Relaxed point defects in Sr3Ge7Si5O27 (P1)

Each is one defect in a periodic cell, named by the atoms that it adds and removes. Nearby atoms may have rearranged, and its site needn't be the most stable one. Unless it was free, the lattice is the bulk crystal's, which may come from another functional.

Cr in place of one Ge atom (CrGe20O81Si15Sr9, charge +2), loosely relaxed in r2SCAN:
126
Lattice="-5.555 9.7319 -4.6678 11.1999 0.0356 -4.7018 -5.6115 -9.7586 -4.6555" pbc="T T T"
Ge 0.038 -0.002 -14.013
O 2.739 -4.562 -11.744
Ge -2.046 0.053 -11.698
Ge 1.075 1.784 -11.695
O 2.763 4.568 -11.663
Ge 1.042 -1.744 -11.635
O 2.521 -2.138 -10.683
O -3.097 -0.998 -10.688
O 0.694 3.213 -10.68
O -0.181 -1.491 -10.361
O 1.503 0.601 -10.446
O -1.2 0.969 -10.428
O 4.343 -4.028 -9.935
O -5.565 -1.796 -9.938
O 1.417 5.732 -9.937
Sr -1.804 -3.305 -9.462
Sr 3.699 -6.534 -9.353
Ge 0.076 0.092 -9.383
Sr -1.847 3.296 -9.389
Sr 3.763 6.583 -9.356
Sr -7.447 -0.187 -9.257
Sr 3.765 -0.193 -9.113
O -5.741 1.669 -8.96
O -1.41 -5.738 -8.898
O 5.447 1.739 -8.936
O 4.196 4.033 -8.939
Ge -5.517 -3.301 -8.821
Ge 5.664 -3.275 -8.826
Ge 0.101 6.479 -8.825
O 1.234 -5.836 -8.588
O -4.342 3.847 -8.556
O 5.381 -8.195 -8.241
O -9.742 -0.608 -8.182
O 1.365 -0.579 -8.201
O -0.212 1.539 -8.223
O 4.448 8.822 -8.215
O 2.529 -8.606 -8.058
O -1.365 -0.854 -8.105
O 0.629 -3.222 -7.988
O -8.659 2.074 -7.971
O 2.502 2.086 -7.98
O 6.23 6.566 -7.963
O -3.15 1.056 -7.932
O 4.309 -2.522 -7.753
O 6.941 -2.428 -7.756
O -5.499 -4.802 -7.722
O 5.711 -4.773 -7.727
O -6.801 -2.517 -7.655
O -4.242 -2.436 -7.73
O 0.118 4.965 -7.73
O -1.259 7.205 -7.738
O 1.379 7.307 -7.739
Si -2.084 -6.464 -7.614
Si -7.634 3.298 -7.643
Si 3.555 3.305 -7.635
Ge 0.856 -8.207 -7.482
Ge 6.471 1.558 -7.491
Si 1.131 -4.702 -7.44
Ge -4.994 1.635 -7.365
Si -4.422 5.009 -7.428
Si 6.751 5.1 -7.422
O 5.748 -0.036 -7.082
O -2.908 -5.201 -6.985
O 2.715 -4.601 -7.039
Ge 1.043 -1.8 -6.968
O -5.578 -0.038 -7.045
Cr -2.201 0.07 -7.024
Ge 1.048 1.763 -6.993
O 2.72 4.563 -7.01
O -2.834 5.1 -7.045
O 0.187 9.697 -7.049
Si -4.83 -1.422 -6.611
Si 6.557 -1.376 -6.566
O -6.576 2.554 -6.599
O 4.535 2.581 -6.56
O -1.095 -7.19 -6.546
Si -4.467 -5.072 -6.493
Si 6.748 -5.024 -6.502
Si -7.598 -3.325 -6.474
Si 3.59 -3.311 -6.527
Si 1.158 4.694 -6.513
Si -1.971 6.396 -6.52
Si 0.996 8.355 -6.545
O 0.136 -4.864 -6.171
O 7.074 2.569 -6.156
O -5.427 4.858 -6.162
O 5.743 4.905 -6.17
O 1.464 -7.199 -6.142
O 8.073 -0.961 -6.06
O -3.253 -0.872 -6.114
O -4.109 2.511 -6.092
O -4.999 -6.562 -6.012
O 2.523 -2.141 -6.025
O 0.638 3.202 -6.01
O -3.047 7.538 -5.99
O -1.318 0.887 -5.892
O -0.218 -1.564 -5.756
O 1.39 0.54 -5.766
O -4.235 -4.041 -5.259
O 4.343 -4.019 -5.277
O 5.615 -1.758 -5.297
O 1.403 5.713 -5.273
Ge 0.013 -6.461 -5.232
O -5.595 -1.779 -5.24
Ge 5.626 3.3 -5.218
O -1.235 5.7 -5.248
Ge -5.531 3.323 -5.137
Sr -1.836 -3.275 -4.666
Ge 0.059 -0.096 -4.611
Sr -1.861 3.285 -4.574
Sr 3.785 -0.177 -4.493
O 5.447 1.708 -4.264
O -1.401 -5.715 -4.243
O -4.338 3.927 -3.871
O -1.255 -0.953 -3.588
O -0.206 1.478 -3.615
O 1.451 -0.652 -3.528
O -3.055 1.136 -3.38
O 0.637 -3.252 -3.316
O 2.469 2.09 -3.315
Ge -2.071 0.047 -2.361
Ge 1.04 -1.832 -2.278
Ge 1.005 1.74 -2.327
O -0.216 -1.555 -1.081
O 1.444 0.545 -1.099
O -1.165 0.947 -1.135

Cr in place of one Ge atom (CrGe20O81Si15Sr9, atomic moments summing to 1.8 μB), loosely relaxed in r2SCAN:
126
Lattice="-5.555 9.7319 -4.6678 11.1999 0.0356 -4.7018 -5.6115 -9.7586 -4.6555" pbc="T T T"
Ge 0.041 -0.006 -14.014
O 2.732 -4.603 -11.705
Ge -2.049 0.06 -11.711
O 2.755 4.555 -11.653
Ge 1.044 -1.78 -11.646
Ge 1.046 1.758 -11.647
O 2.523 -2.156 -10.687
O -3.116 -0.99 -10.716
O 0.661 3.219 -10.679
O -1.17 0.954 -10.461
O -0.192 -1.546 -10.415
O 1.462 0.556 -10.421
O 4.359 -4.019 -9.958
O -5.592 -1.79 -9.972
O 1.418 5.735 -9.949
Sr 3.706 -6.524 -9.352
Sr 3.782 6.566 -9.36
Sr -1.861 -3.181 -9.336
Ge 0.008 -0.004 -9.322
Sr -1.878 3.177 -9.32
Sr 3.756 -0.173 -9.181
Sr -7.429 -0.215 -9.148
O -1.425 -5.698 -8.909
O -5.843 1.679 -8.946
O 5.433 1.722 -8.921
O 4.204 4.034 -8.924
Ge -5.551 -3.282 -8.825
Ge 5.664 -3.241 -8.848
Ge 0.089 6.466 -8.844
O 1.208 -5.877 -8.544
O -4.415 3.721 -8.443
O 5.389 -8.202 -8.242
O -1.233 -0.919 -8.222
O -9.75 -0.636 -8.187
O 1.428 -0.607 -8.211
O -0.19 1.538 -8.234
O 4.418 8.825 -8.246
O 2.519 -8.58 -8.055
O 0.624 -3.249 -7.976
O -3.099 1.183 -8.008
O 2.483 2.109 -7.979
O 6.257 6.529 -7.989
O -8.675 2.06 -7.916
O 4.302 -2.514 -7.766
O 6.935 -2.394 -7.77
O -1.275 7.2 -7.771
O 1.359 7.313 -7.76
O -5.519 -4.78 -7.713
O 5.717 -4.747 -7.741
O -6.914 -2.546 -7.749
O -4.287 -2.422 -7.746
O 0.123 4.966 -7.735
Si -2.107 -6.427 -7.637
Si -7.62 3.277 -7.615
Si 3.536 3.317 -7.63
Ge 0.84 -8.186 -7.491
Ge 6.466 1.581 -7.482
Cr -4.79 1.683 -7.468
Si 1.137 -4.714 -7.417
Si -4.447 4.985 -7.397
Si 6.753 5.067 -7.412
O 2.737 -4.62 -7.082
O 5.75 -0.014 -7.054
O -2.842 5.094 -7.095
O 0.181 9.707 -7.078
O -2.923 -5.156 -7.014
Ge 1.034 -1.799 -6.978
O -5.401 0.011 -7.037
Ge -2.097 0.082 -7.035
Ge 1.029 1.757 -6.975
O 2.713 4.586 -7.014
O -1.12 -7.146 -6.572
Si -4.645 -1.36 -6.554
Si 6.551 -1.362 -6.564
O -6.534 2.558 -6.605
O 4.523 2.598 -6.557
Si 0.977 8.363 -6.57
Si -4.477 -5.042 -6.495
Si 6.74 -5.029 -6.513
Si -7.601 -3.34 -6.501
Si 3.595 -3.327 -6.542
Si 1.155 4.708 -6.508
Si -1.988 6.392 -6.549
O 1.422 -7.22 -6.11
O 0.183 -4.866 -6.113
O 7.062 2.56 -6.118
O -5.413 4.886 -6.101
O 5.757 4.913 -6.148
O -4.975 -6.536 -5.989
O 2.512 -2.186 -6.026
O -3.116 -1.009 -6.035
O 8.069 -0.963 -6.049
O -4.08 2.564 -6.05
O 0.65 3.219 -6.002
O -3.073 7.53 -6.036
O 1.454 0.556 -5.753
O -1.182 0.952 -5.788
O -0.195 -1.562 -5.746
O -4.225 -4.017 -5.262
O 4.343 -4.048 -5.293
O -5.598 -1.773 -5.295
O 5.596 -1.764 -5.311
O -1.239 5.688 -5.291
O 1.388 5.735 -5.272
Ge -0.047 -6.475 -5.215
Ge -5.544 3.287 -5.152
Ge 5.604 3.313 -5.211
Sr -1.863 -3.185 -4.69
Ge 0.001 -0.015 -4.665
Sr -1.875 3.193 -4.666
Sr 3.741 -0.181 -4.514
O 5.406 1.717 -4.261
O -1.438 -5.699 -4.234
O -4.361 3.864 -3.827
O 1.417 -0.627 -3.55
O -0.208 1.512 -3.555
O -1.225 -0.95 -3.548
O -3.06 1.144 -3.352
O 0.618 -3.288 -3.329
O 2.451 2.123 -3.326
Ge -2.067 0.048 -2.35
Ge 1.007 -1.826 -2.33
Ge 1.015 1.757 -2.303
O -0.206 -1.563 -1.081
O 1.454 0.559 -1.082
O -1.179 0.946 -1.109

Cr in place of one Ge atom (CrGe20O81Si15Sr9, charge -2, atomic moments summing to 2.1 μB), loosely relaxed in r2SCAN:
126
Lattice="-5.555 9.7319 -4.6678 11.1999 0.0356 -4.7018 -5.6115 -9.7586 -4.6555" pbc="T T T"
O 2.731 -4.634 -11.67
Ge 1.047 -1.804 -11.685
O -5.449 -0.046 -11.692
Ge -2.042 0.021 -11.726
Ge 1.034 1.793 -11.673
O 2.731 4.609 -11.672
O 2.499 -2.182 -10.67
O -3.124 -0.996 -10.691
O 0.658 3.241 -10.664
O -0.196 -1.544 -10.457
O 1.466 0.584 -10.454
O -1.179 0.954 -10.485
O 4.353 -4.033 -9.938
O -5.611 -1.772 -9.933
O 1.411 5.754 -9.932
Sr 3.903 6.473 -9.527
Sr 3.686 -6.549 -9.411
Sr -1.832 -3.21 -9.42
Ge 0.016 0.001 -9.351
Sr -1.902 3.18 -9.368
Sr 3.743 -0.097 -9.252
Sr -7.455 -0.147 -9.215
O -5.759 1.692 -8.931
O 5.382 1.683 -8.906
O -1.383 -5.669 -8.85
Ge -5.574 -3.276 -8.794
Ge 5.646 -3.238 -8.821
O 4.182 4.115 -8.838
Ge 0.088 6.48 -8.821
O 1.248 -5.856 -8.585
O -4.347 3.896 -8.609
O 5.359 -8.2 -8.25
O 4.425 8.792 -8.271
O -1.214 -0.956 -8.238
O -9.734 -0.643 -8.21
O 1.446 -0.59 -8.235
O -0.214 1.541 -8.246
O 2.512 -8.615 -8.073
O -3.103 1.104 -8.1
O 0.662 -3.238 -8.02
O -8.743 2.14 -8.009
O 2.459 2.167 -7.985
O 6.291 6.491 -8.03
O 4.273 -2.532 -7.751
O -1.292 7.199 -7.761
O -5.526 -4.771 -7.685
O 5.695 -4.746 -7.724
O -6.94 -2.559 -7.724
O -4.305 -2.428 -7.716
O 6.909 -2.389 -7.741
O 0.122 4.977 -7.717
O 1.331 7.323 -7.721
Si -2.099 -6.41 -7.599
Si -7.651 3.305 -7.618
Si 3.528 3.357 -7.595
Ge 0.853 -8.21 -7.486
Ge -4.762 1.562 -7.459
Ge 6.458 1.599 -7.526
Si -4.45 5.039 -7.456
Si 1.123 -4.711 -7.446
Si 6.757 5.025 -7.43
Ge -2.092 0.053 -7.068
O -2.852 5.099 -7.061
O -2.925 -5.138 -6.985
O 2.702 -4.627 -7.017
Ge 1.04 -1.786 -7.005
O -5.483 -0.044 -7.038
O 5.75 0 -7.019
Ge 1.007 1.793 -6.99
O 2.694 4.585 -6.902
O -6.672 2.544 -6.598
O -1.176 -7.164 -6.498
Si -4.482 -5.032 -6.472
Si 6.727 -5.006 -6.498
Si -7.62 -3.357 -6.477
Si 3.573 -3.327 -6.516
Si -4.67 -1.376 -6.527
Si 6.55 -1.343 -6.539
O 4.463 2.599 -6.494
Si 1.126 4.717 -6.465
Si -1.998 6.398 -6.532
Si 0.964 8.367 -6.532
O 0.095 -4.863 -6.202
O -4.076 2.527 -6.153
O 5.75 4.905 -6.161
O -5.452 4.955 -6.211
O 1.416 -7.188 -6.147
O 7.04 2.523 -6.106
O -4.98 -6.524 -5.978
O 2.506 -2.17 -6.01
O -3.148 -0.983 -6.028
O 8.074 -0.959 -6.045
O 0.592 3.232 -5.981
O -3.065 7.551 -6.023
O -0.196 -1.55 -5.772
O 1.451 0.579 -5.781
O -1.199 0.95 -5.822
O 4.346 -4.042 -5.279
O -5.615 -1.775 -5.263
O 5.592 -1.748 -5.285
O -1.246 5.691 -5.275
Ge -0.036 -6.443 -5.21
O -4.233 -4.007 -5.236
Cr -5.583 3.287 -5.191
Ge 5.601 3.31 -5.207
O 1.36 5.754 -5.237
Sr -1.836 -3.192 -4.73
Ge -0.003 0.005 -4.685
Sr -1.972 3.164 -4.745
Ge -5.544 9.72 -4.674
Sr 3.727 -0.123 -4.6
O -1.434 -5.678 -4.232
O 5.384 1.736 -4.216
O -4.328 3.803 -3.801
O -1.226 -0.95 -3.571
O 1.438 -0.563 -3.558
O -0.226 1.539 -3.577
O 0.692 -3.217 -3.418
O -3.065 1.143 -3.378
O 2.447 2.172 -3.352
Ge 1.037 -1.795 -2.36
Ge -2.073 0.048 -2.369
Ge 1.007 1.778 -2.328
O -0.192 -1.542 -1.123
O 1.463 0.591 -1.096
O -1.178 0.959 -1.137

Cr in place of one Ge atom (CrGe20O81Si15Sr9, charge -1, atomic moments summing to 2.7 μB), loosely relaxed in r2SCAN:
126
Lattice="-5.555 9.7319 -4.6678 11.1999 0.0356 -4.7018 -5.6115 -9.7586 -4.6555" pbc="T T T"
O 2.734 -4.623 -11.692
Ge 1.038 -1.81 -11.677
O -5.433 -0.046 -11.696
Ge -2.042 0.029 -11.721
Ge 1.028 1.776 -11.663
O 2.72 4.592 -11.681
O 2.496 -2.177 -10.687
O -3.112 -1.003 -10.706
O 0.639 3.228 -10.68
O -1.173 0.945 -10.477
O -0.196 -1.547 -10.446
O 1.457 0.574 -10.441
O 4.344 -4.023 -9.942
O -5.597 -1.778 -9.94
O 1.402 5.734 -9.935
Sr 3.884 6.456 -9.503
Sr 3.679 -6.537 -9.39
Sr -1.847 -3.225 -9.401
Ge 0.015 -0.007 -9.346
Sr -1.902 3.194 -9.345
Sr -7.44 -0.17 -9.18
Sr 3.759 -0.115 -9.222
O -1.408 -5.695 -8.861
O -5.748 1.683 -8.929
O 5.391 1.669 -8.905
O 4.165 4.091 -8.85
Ge -5.573 -3.281 -8.801
Ge 5.647 -3.238 -8.828
Ge 0.086 6.475 -8.828
O 1.222 -5.874 -8.552
O -4.365 3.881 -8.579
O 4.418 8.801 -8.267
O 5.364 -8.214 -8.249
O -1.213 -0.948 -8.237
O -9.752 -0.655 -8.207
O 1.434 -0.603 -8.235
O -0.207 1.526 -8.245
O 2.519 -8.601 -8.051
O -3.085 1.115 -8.086
O 0.635 -3.24 -7.999
O -8.74 2.105 -7.98
O 2.463 2.135 -7.963
O 6.265 6.49 -8.006
O 4.28 -2.516 -7.757
O -1.285 7.212 -7.764
O -5.537 -4.776 -7.688
O 5.681 -4.746 -7.728
O -6.929 -2.547 -7.729
O -4.294 -2.442 -7.724
O 6.917 -2.395 -7.749
O 0.106 4.972 -7.72
O 1.338 7.312 -7.729
Si -2.102 -6.428 -7.596
Si -7.656 3.287 -7.613
Si 3.525 3.341 -7.597
Ge 0.851 -8.196 -7.477
Ge -4.753 1.568 -7.452
Ge 6.458 1.612 -7.515
Si 1.119 -4.711 -7.429
Si -4.455 5.038 -7.44
Si 6.753 5.022 -7.413
Ge -2.086 0.057 -7.061
O -2.85 5.112 -7.082
O -2.932 -5.157 -6.989
O 2.708 -4.616 -7.046
Ge 1.026 -1.79 -7
O -5.464 -0.048 -7.049
O 5.763 0.003 -7.018
Ge 1.006 1.775 -6.983
O 2.685 4.573 -6.918
O -6.655 2.543 -6.603
O -1.148 -7.166 -6.512
Si -4.489 -5.041 -6.478
Si 6.717 -5.016 -6.507
Si -7.616 -3.351 -6.489
Si 3.575 -3.32 -6.53
Si -4.66 -1.383 -6.539
Si 6.555 -1.347 -6.548
O 4.482 2.598 -6.505
Si 1.119 4.706 -6.477
Si -1.997 6.405 -6.542
Si 0.971 8.362 -6.543
O 0.112 -4.857 -6.169
O -5.437 4.956 -6.181
O 1.425 -7.191 -6.13
O 8.084 -0.968 -6.054
O -4.067 2.519 -6.137
O 7.047 2.525 -6.091
O 5.764 4.908 -6.131
O -4.992 -6.536 -5.986
O 2.497 -2.168 -6.027
O -3.133 -0.994 -6.044
O 0.587 3.217 -5.996
O -3.07 7.557 -6.037
O -0.201 -1.55 -5.764
O 1.442 0.566 -5.771
O -1.194 0.944 -5.81
O 4.333 -4.033 -5.284
O -5.601 -1.778 -5.271
O 5.601 -1.755 -5.293
O -1.257 5.7 -5.279
Ge -0.034 -6.446 -5.201
O -4.24 -4.021 -5.239
Cr -5.581 3.278 -5.182
Ge 5.598 3.304 -5.198
O 1.353 5.735 -5.243
Sr -1.848 -3.208 -4.71
Ge -0.005 -0.001 -4.678
Sr -1.978 3.176 -4.725
Ge -5.551 9.712 -4.667
Sr 3.742 -0.146 -4.571
O -1.452 -5.704 -4.238
O 5.393 1.722 -4.219
O -4.348 3.787 -3.772
O -1.229 -0.941 -3.566
O 1.424 -0.577 -3.557
O -0.219 1.528 -3.574
O 0.661 -3.217 -3.395
O -3.055 1.156 -3.358
O 2.45 2.137 -3.316
Ge 1.024 -1.798 -2.352
Ge -2.075 0.051 -2.363
Ge 0.999 1.764 -2.314
O -0.196 -1.545 -1.11
O 1.449 0.579 -1.082
O -1.176 0.949 -1.127

Cr in place of one Ge atom (CrGe20O81Si15Sr9, charge +1, atomic moments summing to 0.9 μB), loosely relaxed in r2SCAN:
126
Lattice="-5.555 9.7319 -4.6678 11.1999 0.0356 -4.7018 -5.6115 -9.7586 -4.6555" pbc="T T T"
Ge 0.029 -0.008 -14.009
Ge 1.032 -1.791 -11.651
Ge -2.05 0.073 -11.7
O 2.751 4.57 -11.683
Ge 1.05 1.753 -11.647
O 2.509 -2.173 -10.694
O -3.123 -0.978 -10.714
O 0.674 3.225 -10.687
O -0.198 -1.539 -10.419
O 1.466 0.564 -10.412
O -1.172 0.967 -10.45
O 4.352 -4.019 -9.973
O -5.602 -1.776 -9.976
O 1.414 5.742 -9.961
Sr -1.851 -3.189 -9.352
Sr 3.712 -6.522 -9.33
Ge 0.009 0.001 -9.326
Sr -1.807 3.216 -9.325
Sr 3.738 6.608 -9.316
Sr -7.486 -0.247 -9.205
Sr 3.743 -0.188 -9.147
O -1.416 -5.705 -8.899
Ge 5.65 -3.242 -8.855
O -5.722 1.629 -8.915
O 5.446 1.725 -8.944
O 4.171 4.042 -8.932
Ge 0.085 6.478 -8.853
Ge -5.552 -3.265 -8.831
O 1.206 -5.89 -8.536
O -4.401 3.7 -8.435
O 5.389 -8.202 -8.237
O -1.245 -0.921 -8.235
O -9.759 -0.639 -8.183
O 1.416 -0.607 -8.208
O -0.206 1.532 -8.215
O 4.409 8.834 -8.238
O 2.522 -8.565 -8.048
O 0.614 -3.25 -7.985
O -3.111 1.146 -7.97
O 2.466 2.12 -7.97
O 6.244 6.522 -8.002
O -8.67 2.054 -7.926
O 5.708 -4.748 -7.754
O -6.911 -2.53 -7.752
O 4.292 -2.509 -7.773
O -4.285 -2.399 -7.755
O 6.925 -2.397 -7.78
O -1.28 7.202 -7.774
O 1.356 7.322 -7.767
O -5.511 -4.772 -7.724
O 0.122 4.972 -7.747
Si -2.094 -6.435 -7.624
Si -7.632 3.277 -7.612
Si 3.519 3.326 -7.623
Ge 0.84 -8.185 -7.5
Cr -4.747 1.639 -7.478
Ge 6.471 1.582 -7.491
Si 1.142 -4.708 -7.429
Si -4.44 4.987 -7.409
Si 6.753 5.06 -7.435
O -8.457 -4.643 -7.057
O 2.74 -4.618 -7.094
O 5.744 -0.012 -7.08
O -2.838 5.083 -7.103
O 0.174 9.715 -7.078
O -2.916 -5.168 -7.003
Ge 1.02 -1.804 -6.982
O -5.34 0.047 -6.975
Ge -2.058 0.037 -6.992
Ge 1.016 1.77 -6.961
O 2.71 4.599 -7.004
Si 6.542 -1.359 -6.577
O -6.531 2.549 -6.622
O 4.527 2.603 -6.572
Si -1.99 6.389 -6.556
Si 0.975 8.372 -6.573
O -1.109 -7.154 -6.542
Si -4.473 -5.041 -6.499
Si 6.736 -5.018 -6.525
Si -7.607 -3.341 -6.518
Si 3.587 -3.321 -6.548
Si -4.617 -1.383 -6.529
Si 1.147 4.723 -6.509
O 5.771 4.906 -6.157
O 1.419 -7.241 -6.091
O 0.2 -4.852 -6.108
O 8.058 -0.96 -6.057
O -4.125 2.46 -6.091
O 7.063 2.561 -6.128
O -5.395 4.85 -6.114
O -4.976 -6.531 -5.99
O 2.496 -2.188 -6.028
O -3.095 -1.042 -6.003
O 0.64 3.237 -5.993
O -3.083 7.519 -6.04
O -0.222 -1.538 -5.764
O -1.192 0.97 -5.767
O 1.446 0.567 -5.743
O -4.231 -4 -5.276
O 4.34 -4.041 -5.301
O -5.608 -1.766 -5.301
O 5.586 -1.758 -5.322
O -1.24 5.694 -5.294
O 1.383 5.756 -5.278
Ge -0.018 -6.449 -5.227
Ge 5.608 3.309 -5.216
Ge -5.597 3.296 -5.146
Sr -1.877 -3.179 -4.657
Ge 0.006 -0.008 -4.651
Sr -1.79 3.243 -4.56
Sr 3.735 -0.179 -4.517
O 5.398 1.718 -4.263
O -1.414 -5.741 -4.234
O -4.368 3.855 -3.861
O -1.219 -0.944 -3.54
O 1.416 -0.639 -3.55
O -0.191 1.519 -3.544
O -3.054 1.149 -3.361
O 0.603 -3.296 -3.329
O 2.474 2.106 -3.303
Ge 0.993 -1.83 -2.327
Ge -2.072 0.052 -2.346
Ge 1.028 1.757 -2.29
O -0.215 -1.568 -1.074
O 1.452 0.55 -1.074
O -1.182 0.947 -1.105
